Relaxed surfaces of Cu9Be5AgSi5Te20 (I-4)

Miller indices refer to the conventional cell with roughly a = 13.2 Å, c = 11.5 Å. A slab's termination, or an adsorbate's site, needn't be the most stable one. Unless it was free, the lattice is the bulk crystal's, which may come from another functional.

A (101) slab (2 Ag, 10 Be, 18 Cu, 10 Si and 40 Te atoms), relaxed in r2SCAN+rVV10 with the first 40 atoms held:
80
Lattice="10.9512 0 0 -3.0709 10.5118 0 0 0 31.429" pbc="T T F"
Be 8.433 8.397 11.594
Te 2.109 4.034 11.718
Si -0.171 4.979 11.961
Te 4.499 0.858 12.247
Cu 2.095 1.653 12.573
Te 3.726 8.011 12.682
Cu 1.352 8.889 12.849
Te 6.239 4.443 13.147
Ag 3.737 5.408 13.361
Te 8.535 1.102 13.65
Si 6.175 2.049 13.792
Te 7.736 8.163 13.942
Cu 5.411 9.139 14.194
Te -0.844 4.793 14.436
Cu 7.747 5.723 14.735
Te 1.284 1.494 14.968
Be 9.967 2.439 15.091
Te 0.668 8.678 15.313
Si -1.739 9.513 15.534
Te 2.875 5.144 15.895
Cu 0.593 6.234 15.978
Te 5.326 1.759 16.241
Cu 2.934 2.689 16.527
Te 4.432 8.866 16.536
Be 2.211 9.854 16.825
Te 6.86 5.525 17.152
Si 4.421 6.427 17.349
Te 9.115 2.237 17.418
Be 6.808 3.106 17.708
Te -2.62 9.205 17.914
Cu 5.986 10.239 18.026
Te -0.325 6.02 18.33
Be 8.36 6.85 18.627
Te 2.052 2.511 18.917
Si -0.286 3.574 19.034
Te 1.329 9.646 19.082
Cu 2.039 0.002 19.392
Te 3.671 6.168 19.769
Cu 1.332 7.211 19.882
Te 5.93 2.904 20.021
Te 8.074 9.817 6.782
Te -0.616 6.373 7.465
Te 1.413 2.964 7.743
Cu 6.036 10.354 7.942
Cu 8.278 7.68 8.133
Te 0.733 10.135 8.448
Si 1.434 0.548 8.594
Be -0.345 4.32 8.562
Te 2.974 6.875 8.671
Be 0.67 7.694 9.029
Te 5.253 3.321 9.195
Cu 2.942 4.344 9.316
Te 7.489 0.104 9.712
Be 5.177 1.048 9.868
Te 6.877 7.138 10.158
Si 4.463 8.102 10.288
Te 9.198 3.719 10.426
Cu 6.801 4.616 10.663
Te 0.606 0.257 11.022
Cu 9.23 1.274 11.181
Te -0.209 7.512 11.367
Be 3.6 3.77 20.248
Te 5.185 9.734 20.406
Si 6.041 0.366 20.633
Te 7.727 6.929 20.936
Te 9.74 3.515 21.404
Cu 5.244 7.23 21.488
Ag 9.936 0.859 21.649
Cu 7.216 4.521 21.704
Te -1.613 10.4 21.906
Cu 0.836 4.727 22.199
Te 0.621 7.18 22.366
Te 3.077 3.693 22.611
Cu 3.381 1.191 22.753
Si -1.843 8.026 22.959
Te 5.658 0.27 23.128
Si 5.129 5.24 23.08
Be 2.492 8.38 23.073
Te 4.547 7.54 23.947
Te 6.944 4.149 24.222

A (100) slab (2 Ag, 10 Be, 18 Cu, 10 Si and 40 Te atoms), relaxed in r2SCAN+rVV10 with the first 52 atoms held:
80
Lattice="11.5983 0 0 0 13.1377 0 0 0 31.3976" pbc="T T F"
Te 4.359 11.172 11.639
Te 1.352 4.493 11.686
Te 7.349 4.602 11.726
Te 10.03 11.191 11.846
Cu 0 0 12.414
Si 5.799 0 12.414
Ag 2.9 6.569 12.414
Be 8.699 6.569 12.414
Te 10.03 1.947 12.982
Te 7.349 8.535 13.102
Te 1.352 8.645 13.143
Te 4.359 1.966 13.19
Si 11.55 3.881 13.64
Cu 2.93 10.558 13.639
Cu 5.928 3.911 13.769
Be 8.723 10.496 13.775
Te 10.048 5.881 14.381
Te 7.239 12.362 14.38
Te 1.568 12.57 14.361
Te 4.447 5.84 14.49
Cu 8.668 1.225 14.994
Be 2.875 1.361 15.056
Si 5.848 7.795 15.102
Cu 11.469 7.923 15.072
Te 1.524 3.329 15.598
Te 4.275 9.752 15.654
Te 10.074 9.954 15.743
Te 7.323 3.24 15.8
Be 8.674 5.208 16.341
Cu 5.67 11.783 16.326
Si 0.049 11.912 16.296
Cu 2.869 5.344 16.404
Te 10.247 0.728 16.907
Te 4.249 0.688 17.017
Te 7.367 7.137 17.037
Te 1.44 7.344 17.018
Cu 0.129 2.657 17.629
Be 2.924 9.211 17.622
Si 5.75 2.688 17.758
Cu 8.729 9.148 17.758
Te 10.159 4.603 18.208
Te 7.151 11.062 18.255
Te 1.55 11.171 18.295
Te 4.231 4.622 18.415
Be 2.9 0 18.983
Ag 8.699 0 18.983
Si 0 6.569 18.983
Cu 5.799 6.569 18.983
Te 4.231 8.515 19.551
Te 1.55 1.967 19.671
Te 7.151 2.076 19.712
Te 10.159 8.534 19.759
Te 10.041 12.393 7.503
Te 9.838 3.181 8.994
Si 10.769 0.883 9.214
Te 1.491 9.614 9.283
Cu 10.853 10.795 9.298
Cu 9.061 12.505 9.916
Te 1.52 0.565 10.143
Cu 10.942 5.016 10.296
Te 7.111 0.88 10.437
Te 9.856 7.294 10.379
Be 2.352 11.518 10.436
Be 8.619 2.743 11.131
Si 11.469 9.084 11.172
Cu 2.356 2.217 11.752
Cu 8.155 4.352 19.646
Si 5.669 10.623 20.225
Be 2.819 3.826 20.267
Te 1.312 5.689 20.961
Be 8.151 8.189 20.962
Te 4.057 12.413 21.019
Cu 5.143 1.552 21.101
Te 7.319 6.004 21.255
Cu 3.261 7.202 21.481
Cu 5.054 8.912 22.1
Te 7.29 10.093 22.115
Si 4.97 5.686 22.183
Te 4.039 3.388 22.403
Te 4.242 7.313 23.895

A (101) slab (2 Ag, 10 Be, 18 Cu, 10 Si and 40 Te atoms), relaxed in r2SCAN+rVV10 with the first 40 atoms held:
80
Lattice="10.9512 0 0 -3.0709 10.5118 0 0 0 31.4913" pbc="T T F"
Si 1.35 0.519 11.402
Te 2.973 6.841 11.471
Be 0.666 7.71 11.761
Te 5.26 3.297 11.967
Cu 2.915 4.332 12.079
Te 7.556 0.113 12.383
Be 5.289 0.943 12.68
Te 6.862 7.115 12.97
Te 9.209 3.739 13.135
Si 4.523 8.178 13.087
Cu 6.849 4.607 13.445
Te 0.6 0.26 13.822
Cu 9.213 1.303 13.935
Te -0.211 7.508 14.074
Be 8.433 8.397 14.341
Te 2.109 4.034 14.466
Si -0.171 4.979 14.709
Te 4.499 0.858 14.995
Cu 2.095 1.653 15.32
Te 3.726 8.011 15.43
Cu 1.352 8.889 15.596
Te 6.239 4.443 15.895
Ag 3.737 5.408 16.108
Te 8.535 1.102 16.398
Si 6.175 2.049 16.54
Te 7.736 8.163 16.689
Cu 5.411 9.139 16.942
Te -0.844 4.793 17.184
Cu 7.747 5.723 17.482
Te 1.284 1.494 17.716
Be 9.967 2.439 17.839
Te 0.668 8.678 18.06
Si -1.739 9.513 18.282
Te 2.875 5.144 18.642
Cu 0.593 6.234 18.725
Te 5.326 1.759 18.989
Cu 2.934 2.689 19.275
Te 4.432 8.866 19.284
Be 2.211 9.854 19.573
Te 6.86 5.525 19.899
Te 0.736 8.896 7.144
Te 2.478 5.603 7.725
Te 4.874 2.287 7.863
Si 0.186 6.636 7.94
Te 4.054 9.291 8.292
Ag 2.333 0.406 8.49
Cu 2.713 3.238 8.648
Te 6.135 6.109 8.905
Cu 1.893 10.432 8.919
Be 3.888 7.062 9.173
Te 8.532 2.809 9.295
Si 6.16 3.653 9.588
Te 7.792 9.846 9.699
Cu 8.418 0.297 9.937
Te -0.83 6.421 10.341
Cu 7.703 7.385 10.519
Te 1.289 2.977 10.646
Be -0.972 3.985 10.842
Te 0.727 10.126 11.258
Te 9.106 2.185 20.136
Si 4.443 6.439 20.078
Be 6.821 3.108 20.428
Te 8.273 9.162 20.651
Cu 5.89 10.21 20.925
Te -0.423 5.928 21.054
Be 8.276 6.798 21.519
Cu 2.211 0.051 21.596
Te 2.023 2.525 21.718
Si -0.38 3.497 21.846
Te 1.441 9.689 21.849
Cu 1.461 7.202 22.013
Be 3.814 3.884 22.401
Te 3.704 6.273 22.552
Te 5.936 2.892 22.7
Cu 5.607 7.743 23.358
Te 5.25 10.224 23.371
Cu 7.82 4.35 23.626
Si 5.85 0.387 23.82
Te 7.845 6.843 23.838
Te 9.816 2.982 24.122

A (310) slab (3 Ag, 15 Be, 27 Cu, 15 Si and 60 Te atoms), relaxed in r2SCAN+rVV10 with the first 40 atoms held:
120
Lattice="11.5983 0 0 -5.7991 20.7725 0 0 0 25.0184" pbc="T T F"
Cu 5.928 0.015 11.429
Te 4.359 2.045 11.363
Te -1.568 6.181 11.4
Si -0.049 8.224 11.412
Si 0.049 16.683 11.392
Te -1.352 18.73 11.354
Si 11.55 0.085 11.542
Cu 0 4.154 11.477
Si 5.799 4.154 11.477
Cu 5.928 8.294 11.525
Te -1.55 10.355 11.483
Cu -0.129 12.512 11.492
Te 4.275 14.431 11.467
Te -1.524 14.65 11.487
Cu 5.67 16.57 11.461
Te 4.249 18.726 11.471
Te 10.03 2.128 11.554
Te 4.359 6.264 11.591
Te 4.447 10.352 11.599
Si 5.848 12.399 11.562
Te 1.524 8.319 13.444
Cu 2.93 2.095 13.455
Te 1.568 4.231 13.503
Cu 8.668 6.132 13.537
Te 1.44 12.577 13.521
Be 2.924 14.54 13.505
Te -4.447 16.496 13.52
Te 1.55 16.612 13.523
Te 7.349 0.006 13.585
Te 1.352 0.122 13.589
Be 8.723 2.078 13.604
Te 7.239 4.041 13.587
Be 2.875 6.281 13.553
Be 8.674 10.337 13.555
Cu 2.869 10.486 13.572
Te 7.367 12.387 13.605
Ag -2.9 18.695 13.554
Be 2.9 18.695 13.554
Te 7.323 8.299 13.664
Cu -2.869 14.523 13.654
Te 4.734 10.399 6.475
Te -1.391 18.676 6.698
Te 10.11 1.925 6.837
Te 4.501 14.512 6.817
Te 4.154 6.343 7.132
Te 4.092 1.971 7.333
Te 9.885 6.043 7.293
Te 4.168 18.539 7.392
Te -1.551 10.478 7.478
Te -1.531 14.425 7.485
Cu 5.472 12.41 7.757
Cu -0.502 16.682 7.906
Cu 5.341 20.701 7.925
Cu 5.145 4.197 7.995
Cu -0.599 8.197 7.998
Si 5.15 8.472 7.954
Si -0.797 3.846 8.237
Si -0.739 20.545 8.233
Si 5.095 16.377 8.35
Si -0.481 12.463 8.734
Ag 3.511 10.251 8.976
Cu 3.328 14.844 9.094
Cu -2.423 18.934 9.051
Cu 9.028 2.368 9.151
Te 7.374 0.161 9.295
Be 2.814 2.092 9.401
Te 1.447 4.083 9.379
Te 7.251 4.301 9.391
Cu 2.99 6.174 9.426
Be 8.642 6.323 9.355
Te 1.467 8.246 9.404
Te 7.266 8.372 9.413
Be 8.64 10.407 9.426
Te 1.879 12.572 9.388
Be -2.936 14.668 9.446
Te -4.239 16.727 9.425
Te 1.563 16.756 9.357
Be 2.838 18.864 9.407
Te 1.49 0.029 9.487
Te 7.31 12.522 9.482
Si 0.01 4.24 15.525
Te 4.344 6.197 15.527
Te -1.445 10.333 15.511
Te 4.244 14.442 15.531
Te 4.35 2.014 15.569
Te 10.069 2.173 15.633
Te -1.396 6.305 15.571
Si -0.061 12.478 15.625
Si 5.697 16.532 15.553
Te 4.301 18.725 15.565
Cu 0.222 8.323 15.683
Si 5.786 8.355 15.72
Te 4.333 10.458 15.675
Te -1.386 14.653 15.732
Si 0.042 20.71 15.72
Cu 0.052 0.097 15.8
Cu 5.961 12.509 15.788
Te -1.275 18.585 15.761
Cu 5.975 4.041 15.904
Cu 0.408 16.595 15.953
Cu -3.411 18.815 17.04
Be 2.492 1.906 17.067
Cu 8.085 2.646 17.125
Ag 8.129 5.616 17.13
Be 2.516 6.347 17.057
Be 2.438 10.197 17.077
Cu 8.201 10.415 17.119
Be -3.37 14.405 17.072
Cu 2.282 14.691 17.085
Be 2.489 18.618 17.163
Te 1.507 4.148 17.586
Te -4.467 16.544 17.604
Te 7.361 0.087 17.699
Te 1.367 12.324 17.668
Te 7.099 8.248 17.815
Te 1.487 8.245 17.934
Te 1.361 0.117 17.973
Te 7.216 12.547 17.99
Te 1.573 16.789 18.213
Te 6.486 4.004 18.401

A (121) slab (2 Ag, 10 Be, 18 Cu, 10 Si and 40 Te atoms), relaxed in r2SCAN+rVV10 with the first 30 atoms held:
80
Lattice="10.9512 0 0 1.7386 17.4383 0 0 0 24.3804" pbc="T T F"
Cu 2.308 1.959 10.465
Cu 11.69 8.798 10.471
Be 5.476 12.372 10.53
Cu 6.872 5.391 10.568
Cu 10.244 15.902 10.618
Te 10.855 2.486 11.144
Te 9.409 9.701 11.086
Te 3.169 12.981 11.215
Te 4.547 6.111 11.274
Te 7.884 16.5 11.319
Cu 6.142 1.571 11.841
Cu 4.536 8.621 11.803
Cu 9.349 12.145 11.762
Cu 10.932 4.936 11.859
Cu 3.227 15.459 11.939
Te 8.558 5.614 12.441
Te 3.803 2.419 12.459
Te 2.177 9.278 12.525
Te 6.957 12.808 12.474
Te 11.833 16.3 12.552
Be 10.066 1.258 13.108
Be 2.317 11.645 13.132
Be 3.851 4.737 13.193
Ag 8.546 8.209 13.151
Be 7.002 15.194 13.172
Te 11 12.403 13.709
Te 7.799 1.83 13.779
Te 6.045 8.939 13.817
Te 1.544 5.374 13.867
Te 4.781 15.906 13.916
Te 2.496 13.655 7.032
Te 8.492 10.664 7.222
Te 9.926 3.66 7.296
Te 5.164 0.061 7.355
Te 3.863 7.123 7.375
Ag 2.182 16.044 8.212
Te 3.061 3.242 8.397
Be 5.149 2.105 8.528
Be 9.881 5.657 8.53
Te 7.77 6.773 8.533
Te 1.572 10.117 8.457
Te 10.744 17.242 8.456
Be 3.697 9.154 8.563
Be 8.51 12.623 8.551
Te 6.323 13.671 8.628
Si 1.694 12.578 9.026
Si 9.235 2.157 9.137
Si 7.893 9.239 9.144
Si 3.1 5.647 9.191
Si 6.306 16.151 9.338
Te 10.311 13.488 9.795
Te 6.898 2.965 9.88
Te 0.725 6.36 9.918
Te 5.483 9.996 9.901
Te 4.007 16.887 10.013
Si 3.128 0.977 14.448
Si 7.838 4.31 14.428
Si 6.042 11.384 14.471
Si 10.949 14.868 14.453
Si 1.51 7.939 14.654
Cu 9.014 6.427 14.947
Te 0.684 1.652 15.01
Te 5.47 5.08 15.084
Te 3.71 12.191 15.1
Te 8.563 15.559 15.052
Cu 9.55 11.046 15.227
Be 11.247 4.018 15.333
Cu 6.378 0.672 15.465
Cu 3.289 14.753 15.527
Cu 4.985 7.496 15.565
Te 10.202 8.611 15.563
Cu 4.203 9.781 15.674
Cu 8.533 13.279 15.909
Cu 2.017 16.966 16.134
Cu 5.148 2.941 16.159
Te 9.287 4.496 16.567
Te 7.4 11.267 16.604
Te 4.216 0.823 16.761
Te 2.849 7.966 16.797
Te 12.05 14.832 16.764

A (122) slab (5 Ag, 25 Be, 45 Cu, 25 Si and 100 Te atoms), relaxed in r2SCAN+rVV10 with the first 40 atoms held:
200
Lattice="17.5248 0 0 -7.676 27.6766 0 0 0 22.9159" pbc="T T F"
Te -0.665 4.818 11.344
Te -2.474 11.912 11.327
Cu 13.53 13.942 11.333
Te 5.367 21.566 11.338
Te 11.18 0.624 11.434
Cu 13.581 1.491 11.378
Te 7.327 2.004 11.433
Te 3.176 3.429 11.415
Ag 5.757 4.188 11.441
Si 1.791 5.487 11.416
Te 9.054 7.602 11.437
Cu 11.5 8.333 11.365
Te 5.372 9.063 11.361
Be 7.754 9.675 11.434
Te 1.412 10.301 11.408
Si 3.838 11.107 11.441
Cu 0.006 12.409 11.405
Te 11.059 13.196 11.388
Be 9.645 15.24 11.449
Te 3.328 15.984 11.351
Si 5.821 16.75 11.396
Be 1.919 18.026 11.441
Be 11.686 20.823 11.398
Si 7.876 22.127 11.401
Te -2.497 24.37 11.369
Cu 0 24.945 11.441
Si 17.389 0.063 11.55
Cu 9.754 2.741 11.501
Te 12.972 6.236 11.506
Cu 15.417 6.898 11.46
Te -0.448 17.282 11.5
Te -4.404 18.827 11.488
Te 9.374 20.069 11.461
Cu 3.873 23.628 11.521
Te -6.262 25.642 11.524
Be -3.884 26.365 11.482
Te 7.276 14.635 11.553
Cu -1.907 19.412 11.564
Te 1.464 22.846 11.588
Te 7.322 27.083 11.589
Te 7.384 27.175 6.53
Te -4.754 18.503 6.795
Te 9.003 19.948 6.907
Te -2.341 24.197 6.919
Te 5.515 9.018 6.964
Te -6.33 25.352 6.951
Te 9.425 7.669 7.065
Te 7.452 14.331 7.084
Te 1.444 10.109 7.177
Si 9.809 15.343 7.207
Te -0.459 17.093 7.175
Te 5.253 21.21 7.166
Te 10.915 0.637 7.297
Te 7.199 2.097 7.312
Te 3.32 3.411 7.259
Te -0.438 4.6 7.259
Te 13.031 6.217 7.324
Te -2.534 11.816 7.251
Te 3.542 15.751 7.288
Te 1.309 22.64 7.311
Te 11.263 13.128 7.411
Cu 13.433 0.917 7.711
Si 7.79 9.432 7.711
Cu 9.505 27.016 7.816
Cu 15.507 6.457 7.922
Cu 3.788 10.554 7.939
Cu -0.071 11.97 7.856
Cu 5.95 16.121 7.913
Cu 1.915 17.52 7.88
Ag -2.322 18.96 7.878
Cu 7.587 21.751 7.931
Cu 3.737 23.049 7.896
Be -0.166 24.418 7.912
Be 9.481 2.39 8.041
Be 1.737 5.112 7.952
Be 11.595 8.006 7.971
Si 5.61 3.834 8.124
Be 13.529 13.557 8.051
Si 11.167 19.812 8.128
Si -4.214 25.308 8.261
Ag 7.034 26.104 8.984
Cu 8.807 6.347 9.205
Cu 4.7 7.884 9.196
Cu 12.47 17.718 9.231
Cu 9.058 18.834 9.221
Cu -3.076 23.187 9.173
Te 0.24 1.287 9.343
Te 14.138 2.782 9.272
Be 16.531 3.456 9.305
Te 6.31 5.855 9.26
Te 2.272 6.998 9.335
Be 0.915 9.147 9.257
Si -2.897 10.443 9.325
Be 2.95 14.609 9.257
Te -3.442 15.468 9.327
Si -0.878 15.893 9.294
Te 6.403 18.146 9.324
Be 4.945 20.203 9.283
Te -5.382 21.894 9.324
Cu -6.504 24.309 9.298
Te 0.431 26.229 9.304
Cu 6.632 0.618 9.394
Cu 2.676 1.982 9.359
Te 10.135 4.187 9.409
Si 12.633 4.826 9.397
Te -1.444 8.372 9.429
Te 12.102 9.806 9.381
Be 10.686 11.846 9.372
Te 4.349 12.554 9.385
Cu 6.81 13.368 9.364
Te 0.629 13.837 9.367
Te 8.42 23.587 9.381
Te 4.46 24.92 9.365
Si 2.911 26.884 9.361
Te -3.497 27.516 9.414
Te 8.299 11.132 9.481
Te 10.18 16.515 9.496
Te 2.496 19.384 9.46
Te -1.571 20.953 9.526
Si 0.909 21.437 9.494
Te 13.918 2.865 13.44
Te 12.204 9.778 13.436
Te 8.079 11.07 13.387
Te 0.295 13.896 13.43
Te -3.447 15.251 13.43
Te 2.364 19.292 13.442
Cu 4.818 20.134 13.419
Te -5.439 22.192 13.433
Te 4.22 0.13 13.459
Si 6.724 0.686 13.486
Te 10.159 4.209 13.547
Be 12.527 4.834 13.518
Te 2.481 6.798 13.493
Te -1.494 8.236 13.549
Cu 0.981 8.847 13.495
Si 10.562 11.708 13.483
Te 4.219 12.624 13.525
Be -1.121 15.911 13.49
Te 10.084 16.583 13.465
Si 12.552 17.314 13.526
Te 6.344 18.073 13.473
Be 0.876 21.414 13.505
Si -2.959 22.921 13.498
Te 8.361 23.531 13.522
Te 4.502 25.21 13.492
Te 0.586 26.318 13.499
Be 2.888 27.114 13.475
Te 0.303 1.515 13.621
Si 8.605 6.306 13.65
Cu 4.915 7.94 13.636
Cu 8.817 18.864 13.648
Te -1.453 20.828 13.617
Be 10.753 24.301 13.562
Cu 2.799 2.362 13.724
Cu 16.289 3.821 13.672
Te 6.179 5.715 13.666
Cu 2.729 14.945 13.687
Cu 7.024 25.761 13.729
Cu 6.791 13.333 13.772
Ag -2.727 10.886 13.881
Si 3.827 23.07 14.484
Si 15.511 6.062 14.615
Si 1.871 17.029 14.666
Be 9.483 2.396 14.936
Cu 11.538 7.916 14.936
Be 3.511 10.821 14.942
Si -0.516 12.01 14.89
Cu -0.161 24.425 14.935
Be 1.891 4.996 14.984
Cu 7.315 9.234 14.991
Ag 6.124 15.885 15.018
Cu -2.165 18.866 14.98
Cu 11.352 20.325 15.008
Be 7.759 21.711 14.965
Cu -4.194 25.933 14.963
Be 9.403 27.328 14.997
Cu 5.545 3.749 15.062
Cu 13.377 13.475 15.059
Cu 9.195 14.787 15.053
Te 11.074 0.728 15.482
Te 13.137 6.041 15.523
Te -0.524 17.047 15.543
Te 1.558 22.665 15.469
Te 7.234 1.941 15.612
Te 1.237 10.36 15.609
Te 10.963 12.972 15.594
Te 5.424 21.504 15.557
Te -2.556 24.112 15.633
Te -6.62 25.568 15.573
Te 9.154 7.578 15.698
Te -4.549 18.479 15.677
Si 13.534 1.749 15.795
Te 4.933 9.219 15.825
Te -0.338 4.758 15.917
Te 9.028 20.042 15.902
Te 7.214 27.158 15.865
Te 3.249 3.433 15.985
Te 3.495 15.803 16.035
Te 7.252 13.829 16.224
Te -2.498 12.094 16.354

A (312) slab (4 Ag, 20 Be, 36 Cu, 20 Si and 80 Te atoms), relaxed in r2SCAN+rVV10 with the first 80 atoms held:
160
Lattice="10.9512 0 0 1.3323 27.0627 0 0 0 25.6214" pbc="T T F"
Te 3.928 1.436 10.622
Te 1.542 8.362 10.623
Te 2.339 12.369 10.577
Te 7.065 17.748 10.645
Te 0.028 0.017 10.663
Te 7.877 2.679 10.736
Te 0.777 4.041 10.666
Te 4.907 5.527 10.679
Te 8.775 6.863 10.673
Te 5.528 9.675 10.655
Te 10.273 15.076 10.702
Te 3.022 16.451 10.729
Te 3.791 20.528 10.657
Te 7.669 21.697 10.742
Te 4.665 24.392 10.676
Te 9.294 10.943 10.819
Te 6.238 13.659 10.841
Te 10.853 19.01 10.792
Te 8.548 25.851 10.807
Te 11.606 23.138 10.865
Be 8.759 0.559 11.538
Cu 5.516 3.209 11.49
Si 9.447 4.527 11.512
Cu 6.415 7.398 11.49
Si 3.089 10.106 11.472
Be 7.027 11.45 11.539
Cu 3.834 14.185 11.521
Cu 4.673 18.272 11.465
Be 5.362 22.191 11.527
Cu 2.341 24.896 11.549
Cu 1.582 1.819 11.589
Ag 2.405 5.99 11.553
Cu 10.951 12.755 11.553
Si 7.914 15.465 11.577
Be 11.705 16.821 11.607
Be 8.546 19.521 11.553
Si 1.452 20.924 11.65
Si 6.142 26.287 11.553
Cu 10.212 8.732 11.651
Cu 9.232 23.532 11.667
Te 8.804 0.64 14.022
Te 5.529 3.42 14.034
Te 3.099 9.972 14.04
Te 6.999 11.391 13.999
Te 3.848 13.995 14.043
Te 4.613 18.317 14
Te 8.599 19.629 14.032
Te 5.41 22.323 13.955
Te 9.407 4.589 14.119
Te 6.404 7.284 14.053
Te 10.948 12.634 14.113
Te 7.977 15.481 14.057
Te 0.894 16.817 14.051
Te 2.393 25.031 14.079
Te 6.093 26.405 14.106
Te 1.641 1.902 14.169
Te 2.393 6.03 14.242
Te 10.287 8.743 14.184
Te 1.414 20.897 14.196
Te 9.309 23.613 14.218
Cu 6.412 1.164 14.842
Si 6.16 20.06 14.849
Be 10.285 2.413 14.93
Be 7.1 5.083 14.904
Cu 4.079 7.787 14.926
Si 7.88 9.179 14.93
Be 0.879 10.514 14.915
Cu 8.587 13.164 14.867
Si 1.567 14.482 14.889
Ag 5.476 15.944 14.93
Cu 9.486 17.353 14.867
Be 10.098 21.405 14.917
Cu 3.071 22.71 14.93
Cu 6.905 24.139 14.898
Si 3.191 3.816 15.027
Cu 10.971 6.424 15.044
Cu 4.653 11.774 14.966
Cu 2.332 18.687 15.029
Si 10.985 25.42 14.954
Be 3.825 26.776 14.984
Te 9.152 17.179 7.132
Te 10.795 25.57 7.071
Te 10.245 2.376 7.177
Te 7.181 5.128 7.232
Te 4.044 7.831 7.246
Te 4.637 11.728 7.237
Te 2.194 18.453 7.166
Te 9.873 21.03 7.157
Te 6.994 23.928 7.227
Te 3.832 26.827 7.231
Te 6.279 1.004 7.292
Te 3.291 3.693 7.337
Te 0.748 10.604 7.263
Te 8.547 13.191 7.259
Te 1.592 14.442 7.3
Te 5.464 15.897 7.343
Te 6.093 19.784 7.312
Te 7.811 9.116 7.416
Te 10.932 6.471 7.503
Te 3.119 22.642 7.466
Si 0.118 0.174 8.094
Cu 7.905 2.791 8.12
Cu 0.857 4.202 8.12
Cu 1.613 8.293 8.072
Be 2.428 12.235 8.132
Cu 10.143 15.033 8.106
Cu 10.799 18.841 8.146
Cu 3.702 20.313 8.087
Si 7.639 21.643 8.13
Ag 11.464 23.111 8.103
Cu 4.619 24.512 8.095
Be 4.076 1.456 8.173
Si 4.837 5.567 8.156
Be 8.647 6.864 8.195
Be 5.453 9.654 8.164
Si 9.366 10.994 8.242
Cu 6.177 13.547 8.218
Si 3.08 16.314 8.162
Be 7.029 17.642 8.164
Cu 8.5 25.823 8.179
Te 7.16 5.196 17.311
Te 6.501 1.412 17.433
Te 10.253 2.625 17.368
Te 0.879 10.533 17.385
Te 6.151 19.898 17.404
Te 10.105 21.26 17.363
Te 3.961 26.689 17.412
Te 3.958 8.009 17.514
Te 7.755 9.37 17.507
Te 8.49 13.453 17.469
Te 1.477 14.532 17.536
Te 9.569 17.355 17.46
Te 3.214 22.683 17.506
Te 6.821 24.046 17.47
Te 11.043 25.439 17.481
Cu 0.272 0.347 17.645
Te 3.113 3.846 17.621
Be 0.812 4.431 17.625
Cu 9.447 11.202 17.647
Te 4.708 12.017 17.57
Te 2.284 18.732 17.585
Cu 11.748 23.074 17.629
Cu 4.769 5.688 17.681
Te 11.096 6.651 17.686
Cu 8.676 7.077 17.718
Be 5.409 9.796 17.661
Be 2.381 12.311 17.675
Be 10.093 15.109 17.731
Cu 7.133 17.628 17.661
Be 3.848 20.459 17.66
Cu 7.713 21.791 17.725
Cu 4.088 1.563 17.819
Te 5.457 15.863 17.776
Cu 3.073 16.413 17.873
Ag 8.488 26.002 18.006
Si 7.946 3.116 18.708
Si 1.737 8.446 18.843
Si 10.931 19.209 18.8
Si 4.653 24.512 18.791
Si 6.307 13.76 18.972
